Relaxed surfaces of Pd9Te4 (P21/c)

Miller indices refer to the conventional cell with roughly a = 7.5 Å, b = 13.9 Å, c = 8.8 Å, beta = 92.0°. A slab's termination, or an adsorbate's site, needn't be the most stable one. Unless it was free, the lattice is the bulk crystal's, which may come from another functional.

A (201) slab (108 Pd and 48 Te atoms), relaxed in r2SCAN with the first 64 atoms held:
156
Lattice="14.0832 0 0 0 19.6143 0 0 0 25.2552" pbc="T T F"
Te 10.581 11.983 10.571
Pd 2 4.255 10.713
Te 6.967 6.714 10.739
Pd 5.176 10.805 10.686
Pd 4.326 6.121 10.816
Pd 0.9 8.89 10.819
Pd 7.942 11.791 11.005
Pd 11.367 14.56 11.008
Pd 12.217 9.876 11.139
Te 14.008 13.967 11.086
Pd 9.042 16.426 11.112
Te 3.54 8.698 11.254
Te 6.984 14.396 11.289
Pd 0.667 16.566 11.516
Pd 2.122 19.009 11.453
Te 10.737 19.408 11.627
Pd 11.678 5.335 11.748
Pd 2.503 14.168 11.681
Pd 7.913 19.137 11.683
Pd 2.406 11.209 11.792
Pd 11.58 2.376 11.859
Te 3.346 16.751 11.913
Pd 6.17 17.022 11.857
Pd 13.416 19.593 12.024
Pd 11.961 17.15 12.087
Te 7.099 2.149 12.251
Te 10.544 7.846 12.286
Pd 5.042 0.119 12.428
Pd 1.866 6.669 12.401
Pd 2.716 1.985 12.532
Te 0.075 2.578 12.454
Pd 6.142 4.754 12.535
Pd 13.183 7.655 12.721
Pd 9.758 10.424 12.724
Te 7.117 9.831 12.801
Pd 12.083 12.29 12.827
Pd 8.908 5.74 12.854
Te 3.502 4.562 12.969
Te 0.058 10.259 13.004
Pd 6.374 12.43 13.231
Pd 4.92 14.873 13.168
Te 10.388 15.272 13.343
Pd 4.538 10.032 13.397
Pd 13.212 15.001 13.399
Pd 9.447 1.199 13.464
Pd 4.636 7.073 13.507
Te 3.695 12.615 13.628
Pd 0.871 12.886 13.572
Pd 9.545 17.855 13.574
Pd 7.709 15.457 13.74
Pd 9.164 13.014 13.802
Te 10.581 3.71 14.001
Te 14.026 17.627 13.966
Pd 5.176 2.533 14.116
Pd 2 15.597 14.143
Pd 0.9 0.618 14.25
Pd 4.326 17.463 14.247
Te 6.967 18.056 14.169
Pd 7.942 3.518 14.436
Pd 11.367 6.288 14.439
Te 14.008 5.694 14.517
Pd 9.042 8.154 14.543
Pd 12.217 1.603 14.57
Te 3.54 0.426 14.685
Te 10.965 0.15 7.361
Te 13.991 2.527 7.801
Pd 11.113 2.82 7.831
Te 6.998 3.222 7.765
Te 10.487 7.781 7.777
Pd 8.664 1.247 7.934
Te 3.458 5.325 7.871
Pd 8.893 5.068 7.966
Pd 0.675 5.093 8.182
Pd 2.44 2.898 8.314
Pd 11.769 5.62 8.428
Pd 6.099 5.806 8.412
Pd 7.896 7.869 8.393
Pd 11.83 9.873 8.461
Te 0.369 10.219 8.495
Pd 2.218 19.539 8.602
Pd 13.529 7.732 8.682
Te 6.992 10.344 8.808
Te 10.547 15.925 8.804
Te 0.755 17.438 8.892
Pd 13.203 15.255 9.003
Pd 2.341 7.215 9.19
Pd 5.206 8.345 9.192
Pd 2.874 10.299 9.182
Pd 1.946 15.163 9.184
Pd 6.111 12.981 9.272
Pd 12.316 17.858 9.26
Pd 9.638 18.539 9.324
Te 3.48 12.95 9.364
Te 6.983 18.228 9.361
Pd 4.857 3.625 9.47
Pd 12.218 0.911 9.567
Pd 13.001 12.154 9.562
Pd 8.972 13.969 9.644
Pd 6.429 1.201 9.728
Pd 9.484 9.601 9.931
Pd 13.084 3.69 9.955
Te 10.291 3.984 9.968
Pd 4.467 18.357 10.015
Te 3.728 1.361 10.12
Pd 0.831 1.579 10.207
Pd 9.612 6.631 10.167
Pd 4.665 15.281 10.177
Pd 7.567 4.026 10.321
Pd 9.195 1.681 10.522
Te 0.003 6.122 10.584
Te 7.045 6.287 14.671
Pd 2.153 10.728 14.733
Pd 0.526 8.383 14.935
Pd 7.873 10.83 15.048
Pd 2.57 5.777 15.088
Te 10.769 11.047 15.135
Pd 11.706 16.742 15.078
Pd 11.509 13.666 15.24
Pd 2.442 2.807 15.324
Te 3.249 8.425 15.287
Pd 6.043 8.719 15.3
Pd 13.47 11.208 15.527
Pd 1.93 18.054 15.611
Pd 5.959 0.254 15.693
Pd 5.177 11.498 15.688
Pd 11.899 8.783 15.786
Pd 2.596 13.484 15.931
Te 14.025 13.795 15.894
Te 10.521 19.073 15.892
Pd 5.274 14.165 15.995
Pd 13.152 19.042 15.983
Pd 9.916 2.11 16.073
Pd 12.248 4.064 16.063
Pd 9.383 5.193 16.065
Pd 8.987 16.86 16.071
Pd 6.162 16.768 16.252
Te 14.033 2.065 16.447
Te 7.797 14.584 16.363
Te 3.506 16.098 16.452
Pd 6.487 4.677 16.573
Pd 9.26 12.484 16.653
Te 7.411 2.189 16.76
Pd 4.788 2.536 16.794
Pd 13.141 6.603 16.844
Pd 4.728 6.789 16.827
Pd 0.854 4.539 16.862
Pd 9.482 9.51 16.941
Pd 7.716 7.316 17.073
Pd 1.852 7.341 17.289
Pd 1.622 11.162 17.321
Te 10.5 7.084 17.384
Pd 4.071 9.588 17.424
Te 3.446 4.627 17.478
Te 14.04 9.186 17.49
Te 6.95 9.882 17.454
Te 3.923 12.258 17.894

A (11-1) slab (72 Pd and 32 Te atoms), relaxed in r2SCAN with the first 38 atoms held:
104
Lattice="11.5322 0 0 -4.7385 15.2442 0 0 0 24.7057" pbc="T T F"
Pd 9.004 5.096 10.529
Te -0.217 7.147 10.61
Pd 6.222 6.45 10.744
Te 3.179 14.907 10.667
Pd 8.608 8.081 10.827
Te 4.05 10.949 10.876
Pd -1.667 12.43 10.906
Te -0.653 3.214 11.149
Pd 8.255 2.292 11.221
Pd 2.091 4.393 11.167
Pd -0.658 9.7 11.182
Pd 2.825 0.061 11.254
Pd 2.11 8.907 11.431
Pd 1.306 11.795 11.697
Te 3.602 6.677 11.788
Te 6.999 14.405 11.832
Pd 5.607 1.169 12.06
Te -3.096 10.607 12.108
Pd 5.064 4.282 12.175
Pd 6.469 8.729 12.531
Te 3.096 2.404 12.598
Pd 5.925 11.842 12.645
Te 7.93 6.334 12.917
Te -0.205 13.849 12.873
Pd 10.226 1.215 13.009
Pd 9.422 4.104 13.275
Pd 0.658 3.311 13.523
Pd -2.091 8.618 13.538
Pd 3.277 10.719 13.484
Pd -2.825 12.95 13.451
Te 0.653 9.797 13.557
Pd 1.667 0.581 13.8
Te 7.483 2.062 13.829
Pd 2.924 4.93 13.878
Pd 5.31 6.561 13.962
Te 3.614 13.348 14.039
Te 0.217 5.864 14.096
Pd 2.528 7.915 14.176
Te 9.843 4.819 7.116
Pd 2.022 11.076 7.363
Te 10.814 1.056 7.604
Te 3.184 8.733 7.642
Pd 1.138 14.014 7.734
Pd 5.249 3.714 7.843
Pd 7.506 5.379 8.148
Te 7.372 12.064 8.086
Pd 4.854 6.445 8.234
Pd 4.719 10.88 8.233
Pd -1.642 12.934 8.208
Pd 3.847 14.964 8.182
Pd 8.931 2.778 8.439
Te 2.735 4.333 8.387
Pd -1.789 7.072 8.51
Te 3.656 0.243 8.565
Te 7.145 7.977 8.614
Pd 0.714 8.879 8.812
Pd -2.282 10.224 8.918
Pd -3.694 14.694 8.903
Pd 1.131 2.293 9.114
Pd 0.092 4.928 9.066
Te 0.226 11.427 9.136
Pd 6.409 1.268 9.169
Pd 2.788 12.674 9.405
Pd 2.306 6.719 9.456
Pd 5.618 13.082 9.89
Pd 3.927 2.449 10.024
Te 6.497 3.796 10.034
Pd 4.513 8.542 9.974
Pd 6.708 10.348 10.143
Pd 10.401 0.76 10.201
Pd 0.507 14.169 10.331
Pd 6.287 14.086 14.375
Pd 1.131 12.251 14.505
Pd 4.824 2.662 14.563
Pd 7.019 4.469 14.731
Te 5.035 9.215 14.672
Pd 7.605 10.562 14.682
Pd 1.176 15.173 14.815
Pd 8.744 0.337 15.3
Pd 9.226 6.292 15.25
Pd 5.123 11.743 15.537
Te -0.226 1.583 15.569
Pd -0.092 8.082 15.639
Pd -1.131 10.718 15.591
Pd 2.282 2.786 15.788
Pd -1.045 13.561 15.802
Pd -0.714 4.132 15.894
Te 4.387 5.033 16.092
Te -3.656 12.768 16.14
Pd 1.789 5.938 16.196
Te 8.798 8.678 16.319
Pd 2.602 10.233 16.266
Pd 1.642 0.077 16.498
Pd 6.813 2.131 16.473
Pd 6.678 6.565 16.472
Pd 2.947 13.291 16.524
Te 4.161 0.947 16.62
Pd 4.026 7.632 16.558
Pd 6.283 9.297 16.863
Pd 5.656 14.241 16.972
Te 8.348 4.278 17.064
Te 0.718 11.954 17.101
Pd 9.51 1.934 17.343
Te 1.689 8.191 17.59
